Relaxed point defects in Al2Mo3O12 (Pbcn)

Each is one defect in a periodic cell, named by the atoms that it adds and removes. Nearby atoms may have rearranged, and its site needn't be the most stable one. Unless it was free, the lattice is the bulk crystal's, which may come from another functional.

Ti in place of one Al atom (Al7Mo12O48Ti, charge -1, atomic moments summing to 1.8 μB), loosely relaxed in r2SCAN:
68
Lattice="0 9.0476 0 0 0 9.1303 12.541 0 0" pbc="T T T"
O 9.297 6.16 0.041
O 9.467 1.625 0.073
Ti 1.522 2.277 0.303
Al 4.786 6.794 0.314
O 12.241 1.57 0.739
O 6.542 6.172 0.715
O 8.031 3.711 0.863
O 10.773 8.17 0.869
O 11.687 5.682 1.027
Mo 10.679 0.874 1.126
O 7.05 1.214 1.069
Mo 8.096 5.454 1.104
O 5.061 8.226 1.536
O 1.207 3.76 1.624
O 4.145 5.733 1.738
O 2.23 1.205 1.852
Mo 6.268 0.217 2.284
Mo 12.479 4.767 2.304
O 10.367 1.194 2.844
O 8.442 5.777 2.806
O 11.297 3.693 3.062
O 7.476 8.237 3.056
Mo 4.459 5.418 3.44
Mo 1.832 0.904 3.535
O 5.474 1.207 3.496
O 0.684 5.814 3.507
O 4.553 3.673 3.652
O 1.776 8.204 3.732
O 0.254 1.599 3.909
O 6.005 6.145 3.875
Al 11.036 2.247 4.232
Al 7.769 6.789 4.249
O 3.181 6.085 4.439
O 3.065 1.639 4.561
O 9.309 2.893 4.607
O 9.475 7.421 4.655
Al 4.778 2.27 4.883
Al 1.482 6.773 4.883
O 6.548 2.892 5.245
O 12.281 7.49 5.291
O 10.741 0.843 5.448
O 8.02 5.347 5.417
O 11.702 3.287 5.622
O 7.051 7.823 5.647
Mo 8.101 3.602 5.657
Mo 10.705 8.152 5.688
O 5.085 0.838 6.092
O 1.176 5.36 6.06
O 4.155 3.355 6.26
O 2.203 7.754 6.302
Mo 12.467 4.344 6.798
Mo 6.287 8.849 6.852
O 8.468 3.286 7.351
O 10.37 7.861 7.39
O 11.246 5.395 7.535
O 7.514 0.818 7.595
O 0.727 3.367 8.025
Mo 4.545 3.663 7.963
Mo 1.838 8.039 8.01
O 5.498 7.888 8.089
O 1.774 0.736 8.226
O 4.615 5.416 8.22
O 6.088 2.916 8.404
O 0.263 7.353 8.431
Al 7.794 2.267 8.806
Al 11.035 6.779 8.796
O 3.309 2.962 8.991
O 3.07 7.386 9.094

Ti in place of one Al atom (Al7Mo12O48Ti, charge -3, atomic moments summing to 3.6 μB), loosely relaxed in r2SCAN:
68
Lattice="0 9.0476 0 0 0 9.1303 12.541 0 0" pbc="T T T"
O 9.284 6.187 0.047
O 9.47 1.648 0.088
Ti 1.52 2.281 0.302
Al 4.801 6.796 0.323
O 12.239 1.577 0.74
O 6.543 6.17 0.74
O 8.002 3.695 0.869
O 10.776 8.172 0.875
O 7.032 1.189 1.029
O 11.649 5.687 1.039
Mo 10.676 0.879 1.142
Mo 8.1 5.442 1.117
O 1.186 3.781 1.602
O 5.023 8.218 1.55
O 4.144 5.717 1.721
O 2.224 1.255 1.867
Mo 6.273 0.198 2.282
Mo 12.46 4.769 2.312
O 8.461 5.745 2.831
O 10.357 1.184 2.869
O 11.273 3.675 3.049
O 7.501 8.199 3.037
Mo 4.456 5.383 3.431
Mo 1.834 0.904 3.543
O 5.519 1.179 3.539
O 0.667 5.815 3.524
O 4.56 3.624 3.605
O 1.778 8.183 3.684
O 0.244 1.602 3.916
O 6.011 6.101 3.892
Al 11.04 2.252 4.241
Al 7.753 6.779 4.244
O 3.174 6.081 4.424
O 3.084 1.607 4.59
O 9.315 2.88 4.627
O 9.47 7.421 4.666
Al 4.791 2.263 4.877
Al 1.497 6.786 4.872
O 6.551 2.918 5.222
O 12.281 7.506 5.29
O 8.02 5.372 5.449
O 10.742 0.851 5.468
O 11.702 3.307 5.611
O 7.017 7.822 5.619
Mo 8.105 3.618 5.668
Mo 10.702 8.158 5.695
O 5.091 0.875 6.134
O 1.2 5.394 6.076
O 4.166 3.395 6.218
O 2.213 7.804 6.26
Mo 12.468 4.374 6.798
Mo 6.306 8.859 6.858
O 8.463 3.301 7.372
O 10.369 7.874 7.401
O 11.211 5.403 7.537
O 7.576 0.819 7.567
Mo 4.551 3.674 7.935
O 0.704 3.379 8.024
Mo 1.831 8.022 7.99
O 5.558 7.892 8.125
O 4.667 5.425 8.209
O 1.765 0.714 8.26
O 6.076 2.878 8.389
O 0.25 7.336 8.439
Al 7.785 2.256 8.802
Al 11.028 6.778 8.801
O 3.281 2.982 8.941
O 3.09 7.35 9.046

Ti in place of one Al atom (Al7Mo12O48Ti, charge -2, atomic moments summing to 2.7 μB), loosely relaxed in r2SCAN:
68
Lattice="0 9.0476 0 0 0 9.1303 12.541 0 0" pbc="T T T"
O 9.283 6.174 0.033
O 9.461 1.637 0.077
Ti 1.522 2.278 0.303
Al 4.785 6.793 0.311
O 12.236 1.572 0.725
O 6.545 6.182 0.729
O 8.024 3.714 0.864
O 10.763 8.169 0.873
O 11.654 5.686 1.033
Mo 10.675 0.876 1.132
O 7.053 1.206 1.071
Mo 8.099 5.458 1.107
O 5.059 8.218 1.547
O 1.188 3.772 1.609
O 4.153 5.723 1.732
O 2.221 1.228 1.859
Mo 6.273 0.208 2.289
Mo 12.467 4.773 2.31
O 8.452 5.772 2.812
O 10.348 1.194 2.853
O 11.277 3.687 3.056
O 7.488 8.227 3.056
Mo 4.468 5.404 3.434
Mo 1.83 0.904 3.54
O 5.489 1.198 3.507
O 0.68 5.83 3.508
O 4.566 3.657 3.634
O 1.801 8.188 3.717
O 0.24 1.598 3.905
O 6.013 6.139 3.877
Al 11.04 2.252 4.231
Al 7.774 6.786 4.251
O 3.187 6.065 4.429
O 3.077 1.625 4.58
O 9.301 2.889 4.605
O 9.48 7.412 4.66
Al 4.773 2.266 4.885
Al 1.493 6.78 4.879
O 6.549 2.89 5.244
O 12.29 7.509 5.304
O 10.725 0.846 5.45
O 8.02 5.349 5.423
O 11.681 3.292 5.623
O 7.054 7.821 5.645
Mo 8.101 3.602 5.66
Mo 10.707 8.156 5.694
O 1.189 5.362 6.048
O 5.096 0.841 6.101
O 4.163 3.367 6.242
O 2.234 7.757 6.286
Mo 12.464 4.361 6.795
Mo 6.298 8.851 6.856
O 8.465 3.289 7.355
O 10.363 7.875 7.397
O 11.221 5.404 7.533
O 7.536 0.816 7.589
O 0.709 3.383 8.026
Mo 4.548 3.666 7.955
Mo 1.834 8.026 8
O 5.517 7.897 8.101
O 1.771 0.721 8.238
O 4.651 5.424 8.215
O 6.086 2.887 8.412
O 0.25 7.351 8.438
Al 7.789 2.266 8.809
Al 11.036 6.779 8.797
O 3.287 2.967 8.969
O 3.082 7.369 9.08

Ti in place of one Al atom (Al7Mo12O48Ti, atomic moments summing to 0.9 μB), loosely relaxed in r2SCAN:
68
Lattice="0 9.0476 0 0 0 9.1303 12.541 0 0" pbc="T T T"
O 9.308 6.161 0.048
O 9.468 1.61 0.079
Ti 1.526 2.273 0.319
Al 4.79 6.803 0.314
O 12.244 1.586 0.727
O 6.538 6.158 0.68
O 8.038 3.711 0.846
O 10.789 8.179 0.875
O 11.709 5.69 1.014
Mo 10.684 0.875 1.114
O 7.037 1.239 1.064
Mo 8.09 5.452 1.094
O 5.067 8.232 1.519
O 1.231 3.767 1.603
O 4.147 5.736 1.73
O 2.246 1.191 1.825
Mo 6.267 0.226 2.276
Mo 12.495 4.774 2.288
O 10.366 1.202 2.821
O 8.419 5.776 2.797
O 11.315 3.698 3.038
O 7.477 8.249 3.045
Mo 4.454 5.428 3.436
Mo 1.831 0.929 3.522
O 5.459 1.206 3.489
O 0.685 5.822 3.49
O 4.544 3.685 3.663
O 1.771 8.242 3.77
O 0.255 1.621 3.881
O 5.994 6.159 3.872
Al 11.024 2.254 4.222
Al 7.761 6.797 4.245
O 3.167 6.099 4.427
O 3.051 1.663 4.549
O 9.32 2.911 4.597
O 9.478 7.423 4.65
Al 4.788 2.273 4.875
Al 1.482 6.774 4.88
O 6.551 2.891 5.238
O 12.283 7.469 5.296
O 10.761 0.841 5.427
O 8.013 5.351 5.416
O 11.707 3.304 5.616
Mo 8.1 3.607 5.649
O 7.048 7.838 5.638
Mo 10.709 8.149 5.678
O 1.166 5.327 6.036
O 5.069 0.845 6.088
O 4.164 3.36 6.273
O 2.203 7.718 6.335
Mo 12.475 4.336 6.8
Mo 6.27 8.85 6.845
O 8.47 3.275 7.342
O 10.375 7.856 7.383
O 11.264 5.374 7.539
O 7.488 0.818 7.606
O 0.73 3.355 8.029
Mo 4.533 3.667 7.971
Mo 1.832 8.05 8.025
O 5.471 7.873 8.063
O 1.77 0.756 8.217
O 4.555 5.409 8.22
O 6.076 2.948 8.384
O 0.259 7.368 8.425
Al 7.791 2.267 8.797
Al 11.021 6.781 8.789
O 3.311 2.944 9.009
O 3.054 7.396 9.102

Ti in place of one Al atom (Al15Mo24O96Ti, charge +1), relaxed in r2SCAN:
136
Lattice="0 9.0476 9.1303 0 9.0476 -9.1303 -12.541 9.0476 0" pbc="T T T"
O -4.499 12.747 -8.282
Mo -1.846 9.937 -8.018
O -8.407 14.808 -7.359
O -2.151 10.26 -6.32
O -1.213 12.74 -6.09
Mo -8.083 14.495 -5.656
O -11.742 14.797 -5.648
Mo -10.707 19.017 -5.611
O -8.013 12.754 -5.412
O -10.783 17.29 -5.372
O -12.269 19.73 -5.262
O -6.53 15.205 -5.247
Al -1.503 11.3 -4.872
Al -4.768 15.838 -4.886
O -9.332 15.197 -4.631
O -9.485 19.727 -4.587
O -3.061 7.411 -4.494
O -3.204 11.934 -4.505
Al -7.747 11.3 -4.259
Al -11.041 15.818 -4.239
O -0.261 7.401 -3.878
O -5.995 11.94 -3.875
O -1.741 9.854 -3.719
O -4.506 14.386 -3.722
O -5.48 7.825 -3.487
Mo -1.817 8.114 -3.473
O -0.782 12.341 -3.495
Mo -4.438 12.646 -3.472
O -5.466 16.874 -3.485
O -11.352 14.371 -3.059
O -7.471 9.873 -3.038
O -7.464 18.905 -3.047
O -8.387 12.363 -2.814
O -10.395 16.838 -2.789
O -8.408 21.383 -2.797
Mo -0.031 4.324 -2.303
Mo -6.269 8.827 -2.281
Mo -6.258 17.875 -2.281
Mo -12.534 22.385 -2.284
O -2.147 7.81 -1.769
O -4.1 12.328 -1.772
O -2.129 16.858 -1.756
O -1.227 5.341 -1.528
O -5.065 9.857 -1.513
O -1.196 14.37 -1.521
O -5.054 18.907 -1.515
O -7.072 7.828 -1.078
O -11.756 12.365 -1.086
Mo -8.021 12.684 -1.133
O -7.052 16.881 -1.072
Mo -10.716 17.154 -1.085
O -11.74 21.387 -1.08
Mo -8.086 21.69 -1.091
O -10.743 9.83 -0.88
O -7.987 14.411 -0.881
O -10.783 18.893 -0.834
O -6.486 11.975 -0.72
O -12.27 16.435 -0.681
O -6.532 20.984 -0.683
O -12.265 25.487 -0.678
Al -1.503 6.795 -0.323
Al -4.736 11.297 -0.322
Al -1.503 15.802 -0.325
Al -4.778 20.354 -0.322
O -9.478 7.38 -0.058
O -9.258 11.96 -0.062
O -9.471 16.441 -0.069
O -9.327 20.979 -0.069
O -3.201 6.151 0.072
O -3.039 10.667 0.067
O -3.209 15.191 0.067
O -3.064 19.702 0.082
Al -7.742 6.775 0.326
Ti -10.991 11.303 0.331
Al -7.747 15.849 0.329
Al -11.035 20.352 0.326
O -0.27 1.597 0.705
O -5.992 6.15 0.689
O -0.252 10.673 0.693
O -5.999 15.193 0.687
O -4.505 12.744 0.847
O -1.739 8.222 0.856
O -1.758 17.253 0.855
Mo -4.438 5.441 1.098
O -0.799 5.723 1.067
Mo -1.804 9.964 1.099
O -5.487 10.276 1.07
Mo -4.445 14.485 1.099
O -0.788 14.781 1.074
O -5.462 19.309 1.08
O -7.474 8.236 1.508
O -7.47 17.28 1.525
O -11.33 21.803 1.517
O -11.305 12.779 1.572
O -8.405 14.784 1.747
O -10.306 10.246 1.799
O -10.388 19.329 1.78
Mo -0.03 4.754 2.3
Mo -6.272 9.269 2.279
Mo -6.258 18.309 2.283
Mo -12.533 22.834 2.282
O -4.111 5.762 2.8
O -2.142 10.274 2.8
O -4.121 14.801 2.802
O -5.068 8.239 3.047
O -1.193 12.754 3.052
O -5.059 17.273 3.05
O -7.081 10.262 3.483
Mo -8.088 14.48 3.457
O -11.804 14.813 3.495
Mo -10.713 19.025 3.484
O -7.051 19.309 3.486
O -8.031 12.739 3.716
O -10.782 17.284 3.742
O -6.541 15.193 3.88
O -12.268 19.733 3.895
Al -1.499 11.303 4.234
Al -4.776 15.828 4.247
O -9.352 15.18 4.461
O -9.472 19.734 4.511
O -3.051 7.417 4.641
O -3.203 11.937 4.635
Al -7.746 11.306 4.898
Al -11.046 15.823 4.885
O -0.251 7.424 5.271
O -5.993 11.935 5.251
O -1.743 9.867 5.419
O -4.511 14.383 5.414
O -0.808 12.359 5.64
Mo -1.814 8.126 5.668
Mo -4.44 12.642 5.664
O -11.335 14.376 6.076
O -10.353 16.799 6.345
O -4.106 12.327 7.368
Mo -10.705 17.105 8.031
O -8.018 14.383 8.289
